Relaxed crystal structures

AgCrTiSe4 (Ima2), relaxed in r2SCAN:
{"group": "Ima2", "cell": {"a": 7.718, "b": 10.74, "c": 7.556}, "sites": [["Ag", "4b", 0.25, 0.1233, 0], ["Cr", "4a", 0, 0, 0.4947], ["Ti", "4b", 0.25, 0.7462, 0.2247], ["Se", "4b", 0.25, 0.5105, 0.2183], ["Se", "4b", 0.25, 0.5142, 0.7739], ["Se", "8c", 0.0213, 0.7388, 0.989]]}

AgCo2CrS4 (C2/m), relaxed in r2SCAN:
{"group": "C2/m", "cell": {"a": 6.265, "b": 3.633, "c": 13.443, "beta": 97.91}, "sites": [["Ag", "2a", 0, 0, 0], ["Co", "4i", 0.2338, 0, 0.7634], ["Cr", "2d", 0, 0.5, 0.5], ["S", "4i", 0.0784, 0, 0.1773], ["S", "4i", 0.1916, 0, 0.5937]]}

AgCo2CrSe4 (C2/m), relaxed in r2SCAN:
{"group": "C2/m", "cell": {"a": 6.616, "b": 3.843, "c": 14.029, "beta": 95.88}, "sites": [["Ag", "2a", 0, 0, 0], ["Co", "4i", 0.2119, 0, 0.765], ["Cr", "2d", 0, 0.5, 0.5], ["Se", "4i", 0.1054, 0, 0.1748], ["Se", "4i", 0.1849, 0, 0.5939]]}

AgCo3CrSe5 (R3m), relaxed in r2SCAN:
{"group": "R3m", "cell": {"a": 3.843, "c": 49.905}, "sites": [["Cr", "3a", 0, 0, 0], ["Se", "3a", 0, 0, 0.6924], ["Co", "3a", 0, 0, 0.7404], ["Se", "3a", 0, 0, 0.4238], ["Co", "3a", 0, 0, 0.472], ["Se", "3a", 0, 0, 0.1555], ["Co", "3a", 0, 0, 0.2038], ["Se", "3a", 0, 0, 0.8873], ["Ag", "3a", 0, 0, 0.9379], ["Se", "3a", 0, 0, 0.3054]]}

AgMn3CrSe5 (R3m), relaxed in r2SCAN:
{"group": "R3m", "cell": {"a": 3.956, "c": 51.898}, "sites": [["Cr", "3a", 0, 0, 0], ["Se", "3a", 0, 0, 0.6907], ["Mn", "3a", 0, 0, 0.7394], ["Se", "3a", 0, 0, 0.425], ["Mn", "3a", 0, 0, 0.4738], ["Se", "3a", 0, 0, 0.1594], ["Mn", "3a", 0, 0, 0.2082], ["Se", "3a", 0, 0, 0.8936], ["Ag", "3a", 0, 0, 0.9423], ["Se", "3a", 0, 0, 0.3071]]}
